Relaxed point defects in Lu2TiO5 (Cmcm)

Each is one defect in a periodic cell, named by the atoms that it adds and removes. Nearby atoms may have rearranged, and its site needn't be the most stable one. Unless it was free, the lattice is the bulk crystal's, which may come from another functional.

O in place of one Ti atom (Lu20O51Ti9, charge -2), loosely relaxed in r2SCAN:
80
Lattice="0 0 -10.3109 0 10.754 0 10.0013 5.377 0" pbc="T T T"
Lu 0.001 1.614 -9.6
Lu 2.002 6.935 -9.575
Lu 6.036 6.859 -9.612
O 0 7.5 -9.642
Lu 3.966 12.236 -9.612
Lu 7.999 12.313 -9.578
O 4.081 7.59 -9.499
O 5.92 12.969 -9.502
O 1.995 2.268 -9.394
O 8.006 7.645 -9.394
O 5.989 4.805 -9.052
O 4.012 10.181 -9.051
O 2.033 4.843 -9.047
O 7.965 10.222 -9.047
O 9.998 15.703 -8.935
O 3.961 2.865 -7.735
O 0.001 2.961 -7.735
Ti 5.978 3.434 -7.736
Ti 2.037 3.524 -7.735
O 2.327 8.089 -7.737
O 6.04 8.245 -7.736
Ti 4.017 8.809 -7.735
Ti 7.957 8.901 -7.735
O 0.001 9.497 -7.735
O 7.668 13.463 -7.735
O 9.999 15.702 -6.536
O 2.034 4.844 -6.423
O 5.99 4.804 -6.419
O 4.011 10.181 -6.419
O 7.963 10.221 -6.423
O 1.995 2.269 -6.076
O 8.007 7.645 -6.077
O 4.082 7.591 -5.971
O 5.919 12.969 -5.968
Lu 0.002 1.613 -5.87
Lu 2.003 6.937 -5.895
Lu 6.036 6.859 -5.859
Lu 3.965 12.236 -5.858
Lu 7.998 12.312 -5.893
O 9.999 12.877 -5.828
Lu 0.003 9.163 -4.499
Lu 5.968 3.825 -4.445
Lu 1.995 3.877 -4.439
Lu 4.032 9.2 -4.447
Lu 8.003 9.256 -4.44
O 3.961 3.14 -4.181
O 6.039 8.517 -4.183
O 2.027 8.554 -4.186
O 9.999 8.55 -4.227
O 7.975 13.932 -4.186
O 0.001 0.539 -3.936
O 2.052 5.934 -3.884
O 6.03 5.905 -3.885
O 3.978 11.281 -3.885
O 7.956 11.311 -3.883
Ti 0.009 1.824 -2.579
O 1.949 2.431 -2.579
Ti 6.019 7.237 -2.579
Ti 2.026 7.259 -2.58
O 4.038 7.796 -2.579
O 8.043 7.809 -2.58
Ti 4.009 12.613 -2.579
Ti 8.005 12.638 -2.579
O 5.959 13.175 -2.58
O 9.999 13.216 -2.58
O 2.051 5.934 -1.275
O 6.031 5.905 -1.273
O 3.977 11.28 -1.274
O 7.957 11.311 -1.277
O 0.002 0.539 -1.222
O 3.961 3.141 -0.978
O 6.039 8.518 -0.976
O 2.027 8.554 -0.972
O 7.975 13.934 -0.974
O 9.999 8.551 -0.932
Lu 5.968 3.824 -0.713
Lu 1.995 3.877 -0.72
Lu 0.002 9.163 -0.66
Lu 4.033 9.2 -0.711
Lu 8.003 9.256 -0.719

O in place of one Ti atom (Lu20O51Ti9, charge -4), loosely relaxed in r2SCAN:
80
Lattice="0 0 -10.3109 0 10.754 0 10.0013 5.377 0" pbc="T T T"
O 1.331 10.42 -9.818
Lu 6.07 6.859 -9.601
Lu 1.98 6.964 -9.594
O -0.001 7.595 -9.643
Lu 3.901 12.169 -9.59
Lu 8.018 12.341 -9.592
Lu 0.12 1.287 -9.465
O 4.076 7.549 -9.518
O 5.89 12.933 -9.503
O 1.974 2.345 -9.314
O 8.072 7.606 -9.319
O 5.987 4.787 -9.05
O 2.027 4.893 -9.016
O 4.265 10.14 -9.028
O 8.045 10.23 -9.032
O 3.983 2.82 -7.721
O 0.025 3.116 -7.664
Ti 5.948 3.412 -7.739
Ti 1.968 3.544 -7.713
O 2.355 8.068 -7.733
O 6.027 8.176 -7.727
Ti 4.071 8.788 -7.728
Ti 8.074 8.879 -7.728
O 7.671 13.474 -7.738
O 9.442 5.65 -7.552
O 0.183 10.244 -6.52
O 2.097 4.83 -6.382
O 5.959 4.793 -6.416
O 4.014 10.163 -6.408
O 7.931 10.229 -6.424
O 1.974 2.247 -6.07
O 4.097 7.57 -5.953
O 8.017 7.684 -6.043
O 5.909 12.957 -5.957
Lu 2.024 6.917 -5.904
Lu 6.064 6.859 -5.852
Lu 3.951 12.219 -5.852
Lu 7.987 12.302 -5.903
Lu 9.985 6.909 -5.834
O 0.003 7.406 -5.83
Lu 9.995 14.534 -4.593
Lu 1.973 3.834 -4.419
Lu 5.958 3.822 -4.442
Lu 4.028 9.173 -4.433
Lu 8.005 9.272 -4.442
O 3.955 3.113 -4.159
O 2.01 8.52 -4.199
O 6.046 8.521 -4.211
O 9.983 8.548 -4.173
O 7.976 13.946 -4.212
O 2.104 5.883 -3.911
O 6.05 5.896 -3.88
O 9.975 5.871 -3.87
O 3.902 11.255 -3.882
O 7.875 11.324 -3.892
Ti 1.809 7.188 -2.61
Ti 5.944 7.24 -2.567
O 4.135 7.805 -2.59
O 7.986 7.859 -2.582
Ti 3.836 12.589 -2.561
Ti 7.873 12.635 -2.561
O 6.002 13.188 -2.575
O 9.992 13.16 -2.644
O 1.987 2.347 -2.543
Ti 9.781 7.15 -2.495
O 1.846 5.853 -1.29
O 5.967 5.889 -1.263
O 4.006 11.258 -1.269
O 7.949 11.276 -1.272
O 9.445 5.906 -1.224
O 2.082 8.397 -1.129
O 3.944 3.125 -0.961
O 7.989 13.918 -0.968
O 0.01 3.075 -0.934
O 6.054 8.513 -0.915
Lu 1.96 3.837 -0.662
Lu 5.965 3.802 -0.708
Lu 0.123 9.218 -0.727
Lu 4.015 9.184 -0.689
Lu 8.041 9.21 -0.652

O in place of one Ti atom (Lu20O51Ti9, charge -1, atomic moments summing to 0.9 μB), loosely relaxed in r2SCAN:
80
Lattice="0 0 -10.3109 0 10.754 0 10.0013 5.377 0" pbc="T T T"
Lu 1.989 6.935 -9.578
Lu 6.026 6.873 -9.61
Lu 9.997 7.021 -9.618
Lu 3.975 12.247 -9.612
Lu 8.004 12.32 -9.579
O 9.999 12.919 -9.639
O 4.059 7.601 -9.458
O 5.936 12.983 -9.461
O 1.994 2.252 -9.396
O 8.002 7.633 -9.392
O 2.032 4.837 -9.05
O 5.999 4.82 -9.051
O 3.989 10.192 -9.052
O 7.962 10.221 -9.05
O 0.002 10.263 -8.857
O 0 2.947 -7.736
O 3.959 2.879 -7.735
Ti 2.052 3.527 -7.735
Ti 6.004 3.456 -7.735
O 2.251 8.163 -7.735
O 6.036 8.263 -7.735
Ti 3.984 8.831 -7.735
Ti 7.939 8.909 -7.735
O 0.005 9.503 -7.736
O 7.741 13.545 -7.735
O 0.002 10.264 -6.615
O 2.031 4.838 -6.42
O 6 4.82 -6.418
O 3.988 10.194 -6.418
O 7.962 10.22 -6.42
O 1.994 2.253 -6.074
O 8.002 7.634 -6.078
O 4.059 7.601 -6.012
O 5.936 12.982 -6.009
Lu 1.99 6.935 -5.893
Lu 6.026 6.874 -5.858
Lu 9.996 7.022 -5.854
Lu 3.975 12.249 -5.857
Lu 8.004 12.32 -5.893
O 10 12.919 -5.833
Lu 5.966 3.834 -4.446
Lu 2.006 3.87 -4.432
Lu 0.001 9.116 -4.404
Lu 4.031 9.207 -4.446
Lu 7.994 9.253 -4.435
O 3.966 3.136 -4.182
O 2.039 8.544 -4.182
O 6.032 8.515 -4.188
O 9.999 8.531 -4.24
O 7.959 13.928 -4.188
O 0.005 0.518 -3.961
O 2.079 5.926 -3.89
O 6.029 5.909 -3.888
O 3.995 11.282 -3.888
O 7.936 11.308 -3.89
Ti 0.02 1.806 -2.58
O 1.937 2.414 -2.579
Ti 2.103 7.241 -2.579
Ti 6.045 7.231 -2.579
O 4.042 7.781 -2.579
O 8.049 7.797 -2.579
Ti 4.019 12.605 -2.579
Ti 7.955 12.626 -2.58
O 5.96 13.164 -2.579
O 9.986 13.196 -2.58
O 2.078 5.925 -1.268
O 6.03 5.91 -1.269
O 3.993 11.282 -1.27
O 7.938 11.308 -1.27
O 0.006 0.518 -1.199
O 3.966 3.136 -0.976
O 2.04 8.544 -0.977
O 6.032 8.515 -0.971
O 7.958 13.929 -0.971
O 9.999 8.53 -0.92
Lu 0.001 9.115 -0.757
Lu 5.966 3.836 -0.712
Lu 2.005 3.87 -0.726
Lu 4.031 9.207 -0.713
Lu 7.995 9.253 -0.724

O in place of one Ti atom (Lu20O51Ti9, charge -3, atomic moments summing to 0.9 μB), loosely relaxed in r2SCAN:
80
Lattice="0 0 -10.3109 0 10.754 0 10.0013 5.377 0" pbc="T T T"
O 9.987 12.829 -9.67
Lu 6.055 6.851 -9.604
Lu 1.993 6.954 -9.573
Lu 3.946 12.212 -9.597
Lu 7.998 12.286 -9.587
Lu 0.055 1.456 -9.539
O 4.085 7.58 -9.495
O 5.911 12.953 -9.495
O 1.997 2.306 -9.384
O 8.041 7.597 -9.365
O 0.809 10.294 -9.328
O 6.004 4.789 -9.053
O 7.98 10.194 -9.052
O 2.064 4.866 -9.038
O 4.136 10.163 -9.049
O 3.98 2.844 -7.731
O 0.022 3.044 -7.726
Ti 5.991 3.419 -7.737
Ti 2.018 3.53 -7.74
O 2.331 8.087 -7.721
O 6.045 8.209 -7.733
Ti 4.039 8.795 -7.734
Ti 8.022 8.88 -7.738
O 7.699 13.462 -7.745
O 9.367 5.431 -7.574
O 2.069 4.835 -6.413
O 5.993 4.792 -6.417
O 4.024 10.173 -6.414
O 7.976 10.219 -6.434
O 9.976 15.613 -6.431
O 2 2.246 -6.092
O 8.021 7.657 -6.063
O 4.098 7.582 -5.971
O 5.933 12.962 -5.974
Lu 0.007 1.566 -5.89
Lu 2.015 6.925 -5.89
Lu 6.059 6.853 -5.862
Lu 3.973 12.227 -5.859
Lu 8.015 12.301 -5.901
O 0.011 7.449 -5.775
Lu 9.998 14.522 -4.46
Lu 5.97 3.819 -4.444
Lu 1.993 3.86 -4.446
Lu 4.041 9.19 -4.441
Lu 8.016 9.258 -4.444
O 3.966 3.123 -4.178
O 0.004 3.171 -4.236
O 2.038 8.538 -4.188
O 6.05 8.508 -4.2
O 7.972 13.924 -4.171
O 0.031 0.533 -3.926
O 2.068 5.906 -3.888
O 6.027 5.893 -3.889
O 3.949 11.268 -3.883
O 7.885 11.308 -3.895
O 1.984 2.394 -2.574
Ti 1.904 7.236 -2.581
Ti 5.952 7.231 -2.58
Ti 9.897 7.184 -2.567
O 0.035 7.79 -2.606
O 4.096 7.792 -2.585
O 8.038 7.829 -2.596
Ti 3.861 12.598 -2.572
Ti 7.859 12.616 -2.568
O 5.981 13.16 -2.573
O 2.004 5.913 -1.272
O 5.999 5.89 -1.271
O 9.737 5.91 -1.277
O 3.913 11.266 -1.264
O 7.907 11.268 -1.28
O 3.963 3.131 -0.98
O 2.054 8.513 -1.028
O 6.059 8.497 -0.954
O 7.981 13.902 -0.966
O 0.023 3.125 -0.937
Lu 5.974 3.811 -0.713
Lu 1.988 3.87 -0.7
Lu 4.044 9.185 -0.711
Lu 8.038 9.211 -0.703
Lu 0.041 9.177 -0.644

Lu in place of one O atom (Lu21O49Ti10, charge +3), relaxed in r2SCAN:
80
Lattice="0 0 -10.3109 0 10.754 0 10.0013 5.377 0" pbc="T T T"
Lu 2.002 6.893 -9.589
Lu 6.003 6.864 -9.603
Lu 3.999 12.24 -9.605
Lu 8 12.27 -9.588
Lu 0.001 1.453 -9.502
O 1.981 2.227 -9.415
O 0.001 7.619 -9.432
O 4.006 7.589 -9.395
O 8.023 7.604 -9.41
O 5.997 12.968 -9.397
O 2.054 4.831 -9.037
O 5.992 4.8 -9.048
O 0.002 10.172 -9.024
O 3.999 10.177 -9.048
O 7.941 10.209 -9.036
O 0.01 2.926 -7.739
O 3.986 2.891 -7.745
Ti 2.007 3.499 -7.734
Ti 5.97 3.468 -7.743
O 1.987 8.241 -7.731
O 6.023 8.273 -7.744
Ti 3.991 8.846 -7.742
Ti 7.958 8.877 -7.733
O 8.025 13.618 -7.731
Ti 9.988 14.191 -7.729
O 2.049 4.811 -6.42
O 5.98 4.8 -6.443
O 4.007 10.176 -6.443
O 7.946 10.188 -6.418
O 9.997 15.523 -6.415
O 1.98 2.214 -6.079
O 4.001 7.583 -6.085
O 8.027 7.59 -6.082
O 6.002 12.961 -6.086
Lu 0.003 1.44 -5.983
O 0.002 7.602 -6.042
Lu 1.997 6.869 -5.87
Lu 6.004 6.867 -5.895
Lu 4 12.243 -5.896
Lu 8.007 12.247 -5.87
Lu 2.018 3.778 -4.511
Lu 5.964 3.833 -4.487
Lu 4.04 9.207 -4.485
Lu 7.99 9.153 -4.51
Lu 0 9.212 -4.432
O 3.988 3.113 -4.209
O 2.022 8.493 -4.184
O 6.018 8.49 -4.211
O 7.98 13.869 -4.181
O 0.007 0.622 -3.947
O 6.065 5.889 -3.918
O 3.947 11.265 -3.918
O 1.778 5.862 -3.844
O 8.233 11.24 -3.844
Ti 0.009 1.854 -2.591
O 1.964 2.39 -2.617
Ti 6.161 7.188 -2.603
Ti 2.197 7.38 -2.583
O 0.006 7.752 -2.568
O 4.007 7.755 -2.597
O 8.041 7.769 -2.619
Ti 3.853 12.563 -2.603
Ti 7.803 12.754 -2.582
O 5.995 13.124 -2.595
Lu 0.001 5.462 -2.508
O 1.824 5.901 -1.292
O 6.045 5.891 -1.274
O 3.958 11.266 -1.275
O 8.18 11.276 -1.292
O 0.002 3.55 -1.235
O 9.995 6.002 -1.187
O 4.006 3.101 -0.987
O 2.025 8.511 -0.989
O 6.001 8.476 -0.985
O 7.981 13.889 -0.994
Lu 5.968 3.84 -0.698
Lu 0.003 9.226 -0.719
Lu 4.037 9.213 -0.698
Lu 2.065 3.811 -0.639
Lu 7.942 9.185 -0.637

Lu in place of one O atom (Lu21O49Ti10, charge +5), loosely relaxed in r2SCAN:
80
Lattice="0 0 -10.3109 0 10.754 0 10.0013 5.377 0" pbc="T T T"
Lu 0.014 1.592 -9.555
Lu 5.986 6.778 -9.583
Lu 1.983 6.874 -9.588
Lu 4.03 12.154 -9.582
Lu 8.021 12.255 -9.587
O 2.061 2.206 -9.376
O 4.008 7.534 -9.394
O 7.966 7.591 -9.35
O 0.005 7.651 -9.381
O 6.005 12.918 -9.393
O 6.018 4.733 -9.051
O 2.177 4.818 -9.061
O 3.931 10.107 -9.059
O 7.767 10.203 -9.067
O 9.965 15.63 -9.032
O 0.064 2.98 -7.758
O 2.008 8.255 -7.751
Ti 7.829 8.892 -7.753
Ti 9.928 14.261 -7.767
O 4.023 2.838 -7.714
Ti 5.959 3.426 -7.733
Ti 2.023 3.507 -7.75
O 5.999 8.229 -7.713
Ti 3.905 8.806 -7.737
O 8.019 13.642 -7.749
O 2.091 4.887 -6.483
O 7.866 10.273 -6.487
O 5.99 4.772 -6.436
O 3.954 10.148 -6.438
O 9.986 15.62 -6.445
Lu 0.006 1.521 -6.068
O 3.977 7.541 -6.066
O 0.002 7.734 -6.078
O 6.029 12.927 -6.064
O 2.006 2.302 -5.979
O 8.012 7.688 -6.005
Lu 5.988 6.827 -5.883
Lu 1.937 6.924 -5.893
Lu 4.017 12.204 -5.886
Lu 8.063 12.305 -5.89
Lu 2.366 3.926 -4.584
Lu 7.657 9.301 -4.583
Lu 6.07 3.791 -4.507
Lu 3.953 9.16 -4.512
Lu 0.004 9.35 -4.483
O 1.954 8.51 -4.169
O 8.062 13.887 -4.17
O 4.136 3.014 -4.087
O 5.886 8.389 -4.093
O 0.002 0.797 -3.999
O 5.97 5.823 -3.908
O 1.607 5.884 -3.881
O 4.074 11.191 -3.91
O 8.416 11.258 -3.882
O 1.376 3.161 -2.859
O 8.627 8.527 -2.845
Ti 5.592 7.018 -2.565
Ti 1.912 7.353 -2.571
O 3.838 7.613 -2.586
O 0.007 7.853 -2.55
Ti 4.442 12.389 -2.566
Ti 8.107 12.73 -2.568
O 6.186 13 -2.586
Ti 0.007 1.902 -2.549
Lu 0.012 5.039 -2.535
O 0.017 0.615 -1.254
O 1.661 5.867 -1.297
O 8.36 11.244 -1.295
O 5.705 5.756 -1.242
O 4.337 11.13 -1.242
O 3.993 2.923 -1.126
O 6.028 8.298 -1.118
O 2.006 8.498 -0.967
O 8.015 13.875 -0.964
O 0.007 3.321 -0.728
Lu 5.972 3.733 -0.663
Lu 4.05 9.108 -0.666
Lu 0.009 9.278 -0.65
Lu 2.115 3.785 -0.615
Lu 7.903 9.164 -0.614

Lu in place of one O atom (Lu21O49Ti10, charge +4, atomic moments summing to 0.4 μB), relaxed in r2SCAN:
80
Lattice="0 0 -10.3109 0 10.754 0 10.0013 5.377 0" pbc="T T T"
Lu 2.018 6.885 -9.581
Lu 6.019 6.871 -9.599
Lu 3.985 12.247 -9.6
Lu 7.987 12.264 -9.579
Lu 0.003 1.423 -9.462
O 1.963 2.225 -9.431
O 0.003 7.598 -9.441
O 4.02 7.596 -9.394
O 8.045 7.603 -9.428
O 5.985 12.974 -9.393
O 2.026 4.821 -9.041
O 5.976 4.806 -9.046
O 4 10.182 -9.046
O 7.962 10.2 -9.042
O 9.996 15.524 -9.022
O 0.013 2.902 -7.734
O 3.965 2.893 -7.743
Ti 1.994 3.504 -7.735
Ti 5.959 3.471 -7.742
O 1.989 8.233 -7.732
O 6.049 8.271 -7.744
Ti 3.972 8.847 -7.742
Ti 7.958 8.882 -7.736
O 8.03 13.609 -7.732
Ti 9.978 14.164 -7.728
O 2.043 4.809 -6.417
O 5.995 4.807 -6.447
O 3.982 10.181 -6.446
O 7.944 10.189 -6.417
O 9.995 15.502 -6.416
O 4.007 7.59 -6.09
O 5.998 12.97 -6.091
Lu 0.002 1.398 -6.008
O 1.959 2.217 -6.043
O 0.003 7.601 -6.029
O 8.048 7.597 -6.048
Lu 2.002 6.87 -5.866
Lu 6.011 6.874 -5.908
Lu 3.993 12.247 -5.905
Lu 8.002 12.249 -5.868
Lu 2.065 3.781 -4.505
Lu 5.972 3.847 -4.497
Lu 4.035 9.218 -4.496
Lu 7.944 9.16 -4.507
Lu 0.002 9.208 -4.419
O 3.999 3.134 -4.219
O 2.03 8.487 -4.166
O 6.01 8.511 -4.221
O 7.976 13.865 -4.166
O 0.004 0.653 -3.951
O 6.046 5.903 -3.923
O 3.967 11.277 -3.921
O 1.755 5.855 -3.843
O 8.257 11.233 -3.844
O 1.937 2.403 -2.647
Ti 6.139 7.177 -2.597
Ti 2.236 7.38 -2.571
O 4.044 7.731 -2.596
O 8.072 7.781 -2.65
Ti 3.875 12.553 -2.597
Ti 7.772 12.756 -2.571
O 5.964 13.106 -2.595
Ti 0.005 1.808 -2.53
Lu 0.004 5.543 -2.489
O 0.004 7.767 -2.55
O 0.004 3.576 -1.346
O 1.845 5.91 -1.288
O 6.086 5.894 -1.277
O 3.925 11.271 -1.277
O 8.164 11.287 -1.288
O 0.003 0.61 -1.185
O 3.992 3.106 -0.994
O 2.045 8.514 -1
O 6.017 8.481 -0.993
O 7.964 13.891 -1.001
Lu 2.051 3.808 -0.652
Lu 5.952 3.844 -0.686
Lu 0.003 9.187 -0.71
Lu 4.056 9.22 -0.686
Lu 7.958 9.184 -0.65

Ti in place of one O atom (Lu20O49Ti11, charge +2, atomic moments summing to 1.8 μB), relaxed in r2SCAN:
80
Lattice="0 0 -10.3109 0 10.754 0 10.0013 5.377 0" pbc="T T T"
Lu 0 1.44 -9.654
Lu 2.029 6.905 -9.636
Lu 5.998 6.887 -9.605
Lu 3.991 12.259 -9.611
Lu 7.953 12.286 -9.643
O 4.015 7.588 -9.372
O 5.975 12.967 -9.372
O 1.962 2.231 -9.349
O 8.037 7.606 -9.324
O 9.992 12.845 -9.301
O 5.969 4.818 -9.051
O 3.96 10.193 -9.054
O 9.966 15.506 -9.069
O 1.589 4.844 -9.029
O 8.355 10.221 -9.016
O 4.014 2.925 -7.735
Ti 2.062 3.374 -7.734
Ti 5.983 3.507 -7.734
O 2.016 8.293 -7.734
O 5.99 8.312 -7.734
Ti 7.879 8.761 -7.734
Ti 3.89 8.878 -7.734
Ti 9.986 10.485 -7.734
O 7.983 13.691 -7.734
Ti 9.913 14.221 -7.735
O 8.354 10.221 -6.452
O 1.589 4.844 -6.439
O 5.968 4.818 -6.417
O 3.958 10.193 -6.415
O 9.967 15.506 -6.401
O 9.992 12.844 -6.169
O 1.962 2.231 -6.119
O 4.015 7.588 -6.097
O 8.037 7.606 -6.144
O 5.975 12.967 -6.097
Lu 5.998 6.887 -5.863
Lu 3.99 12.259 -5.858
Lu 0 1.44 -5.814
Lu 2.029 6.905 -5.833
Lu 7.953 12.286 -5.826
Lu 1.972 3.829 -4.433
Lu 5.975 3.836 -4.438
Lu -0.001 9.161 -4.421
Lu 4.022 9.211 -4.445
Lu 8.029 9.206 -4.434
O 6.027 8.506 -4.253
O 3.968 3.125 -4.246
O 9.997 8.436 -4.213
O 2.007 8.472 -4.211
O 7.985 13.858 -4.226
O 0.039 0.47 -3.884
O 2.125 5.879 -3.896
O 6.06 5.909 -3.893
O 4.026 11.281 -3.891
O 7.958 11.259 -3.893
Ti 0.09 1.827 -2.578
O 1.965 2.44 -2.579
Ti 2.168 7.2 -2.579
Ti 6.105 7.22 -2.579
O 4.024 7.797 -2.579
O 7.998 7.821 -2.578
Ti 4.083 12.601 -2.579
Ti 8.066 12.588 -2.579
O 9.952 13.127 -2.579
O 5.952 13.197 -2.579
O 0.042 0.47 -1.273
O 2.125 5.879 -1.262
O 6.061 5.909 -1.265
O 4.024 11.28 -1.267
O 7.958 11.259 -1.264
O 3.968 3.125 -0.912
O 9.997 8.436 -0.945
O 2.008 8.472 -0.947
O 6.027 8.506 -0.904
O 7.985 13.859 -0.932
Lu 1.972 3.829 -0.725
Lu 5.975 3.836 -0.72
Lu -0.001 9.161 -0.738
Lu 4.022 9.211 -0.713
Lu 8.03 9.206 -0.724

Ti in place of one O atom (Lu20O49Ti11, charge +4), loosely relaxed in r2SCAN:
80
Lattice="0 0 -10.3109 0 10.754 0 10.0013 5.377 0" pbc="T T T"
Lu 2.001 6.9 -9.59
Lu 6.027 6.881 -9.603
Lu 3.973 12.251 -9.602
Lu 7.998 12.276 -9.587
O 1.944 2.249 -9.451
Lu 0.001 1.404 -9.395
O -0.001 7.627 -9.437
O 4.016 7.593 -9.405
O 8.06 7.628 -9.446
O 5.984 12.971 -9.404
O 2.03 4.834 -9.054
O 7.964 10.212 -9.052
O 6.011 4.808 -9.041
O 0.001 10.131 -9.02
O 3.977 10.18 -9.041
O 0.009 2.931 -7.712
O 3.963 2.895 -7.746
Ti 2.007 3.52 -7.733
Ti 5.96 3.474 -7.74
O 1.984 8.203 -7.723
O 6.044 8.276 -7.744
Ti 4.002 8.85 -7.738
Ti 7.963 8.897 -7.731
O 8.026 13.581 -7.723
Ti 9.989 14.152 -7.722
O 2.069 4.813 -6.402
O 5.991 4.793 -6.434
O 3.995 10.169 -6.434
O 7.925 10.191 -6.398
O 9.997 15.51 -6.419
O 4.01 7.578 -6.075
O 8.042 7.598 -6.052
O 5.992 12.957 -6.079
Lu 0.004 1.42 -5.967
O 1.963 2.221 -6.049
O 0.002 7.597 -6.049
Lu 1.999 6.869 -5.866
Lu 6.017 6.865 -5.891
Lu 3.983 12.242 -5.891
Lu 8.005 12.249 -5.868
Lu 1.981 3.777 -4.483
Lu 5.962 3.82 -4.481
Lu 4.043 9.197 -4.479
Lu 8.029 9.152 -4.481
Lu 9.999 14.568 -4.447
O 3.972 3.134 -4.189
O 2.014 8.459 -4.18
O 6.036 8.512 -4.192
O 7.985 13.832 -4.177
O 0.005 0.594 -3.927
O 6.068 5.888 -3.914
O 3.945 11.264 -3.914
O 1.578 5.83 -3.793
O 8.439 11.207 -3.792
Ti 0.008 1.84 -2.594
O 1.944 2.374 -2.612
Ti 6.152 7.179 -2.598
Ti 2.151 7.385 -2.56
O 0.004 7.709 -2.553
O 3.984 7.714 -2.586
O 8.062 7.752 -2.614
Ti 3.867 12.554 -2.599
Ti 7.851 12.759 -2.558
O 6.017 13.081 -2.581
Ti 0.003 5.526 -2.537
O 0.003 3.796 -1.544
O 1.659 5.913 -1.322
O 6.049 5.9 -1.265
O 3.959 11.275 -1.266
O 8.34 11.29 -1.32
O 9.998 6.082 -1.142
O 3.982 3.134 -0.998
O 2.018 8.524 -0.994
O 6.027 8.511 -1
O 7.985 13.901 -0.997
Lu 2.022 3.818 -0.68
Lu 5.955 3.843 -0.689
Lu 0.002 9.246 -0.708
Lu 4.049 9.217 -0.692
Lu 7.986 9.197 -0.678

Ti in place of one O atom (Lu20O49Ti11, charge +6), loosely relaxed in r2SCAN:
80
Lattice="0 0 -10.3109 0 10.754 0 10.0013 5.377 0" pbc="T T T"
Lu 2.027 6.89 -9.562
Lu 6.064 6.905 -9.595
Lu 3.935 12.276 -9.597
Lu 7.972 12.267 -9.558
O 1.906 2.267 -9.505
O 8.106 7.643 -9.512
Lu 0.005 1.379 -9.371
O 0 7.593 -9.435
O 4.041 7.61 -9.395
O 5.96 12.988 -9.397
O 1.973 4.821 -9.075
O 8.013 10.197 -9.079
O 5.986 4.827 -9.028
O 3.97 10.202 -9.028
O 9.989 15.484 -8.994
O 0.015 2.886 -7.701
O 3.907 2.892 -7.737
Ti 1.989 3.541 -7.744
Ti 5.961 3.482 -7.738
O 1.994 8.199 -7.719
O 6.125 8.257 -7.741
Ti 3.936 8.855 -7.737
Ti 7.979 8.913 -7.746
O 8.024 13.571 -7.715
Ti 9.969 14.11 -7.718
O 2.074 4.804 -6.387
O 6.038 4.801 -6.436
O 3.93 10.173 -6.43
O 7.92 10.18 -6.39
O 9.994 15.451 -6.405
O 4.018 7.589 -6.087
O 5.984 12.966 -6.086
Lu 0.006 1.335 -6.031
O -0.001 7.573 -6.041
O 8.096 7.604 -5.95
O 1.92 2.226 -5.95
Lu 2.002 6.865 -5.87
Lu 6.034 6.877 -5.908
Lu 3.97 12.243 -5.901
Lu 7.996 12.235 -5.87
Lu 2.089 3.76 -4.458
Lu 5.993 3.837 -4.496
Lu 7.924 9.141 -4.461
Lu 4.018 9.21 -4.492
Lu 0.006 9.167 -4.442
O 4.01 3.165 -4.188
O 6.003 8.541 -4.191
O 2.018 8.414 -4.135
O 7.992 13.792 -4.137
O 0.006 0.615 -3.952
O 6.041 5.903 -3.92
O 3.976 11.277 -3.915
O 1.458 5.794 -3.807
O 8.561 11.168 -3.81
O 1.895 2.352 -2.658
O 8.116 7.731 -2.658
Ti 0.001 5.746 -2.572
Ti 6.112 7.147 -2.583
O 4.046 7.675 -2.556
Ti 3.91 12.525 -2.582
O 5.967 13.055 -2.555
Ti 0.005 1.724 -2.535
Ti 2.237 7.407 -2.49
O 0.003 7.703 -2.491
Ti 7.777 12.785 -2.49
O 0.003 3.899 -1.923
O 6.078 5.907 -1.257
O 1.719 5.956 -1.306
O 3.945 11.284 -1.256
O 8.29 11.335 -1.306
O 0.007 0.642 -1.13
O 3.925 3.164 -1.024
O 6.08 8.539 -1.021
O 2.058 8.564 -1.009
O 7.95 13.944 -1.009
Lu 1.965 3.82 -0.743
Lu 5.897 3.861 -0.658
Lu 0.006 9.207 -0.66
Lu 4.105 9.236 -0.657
Lu 8.039 9.2 -0.744
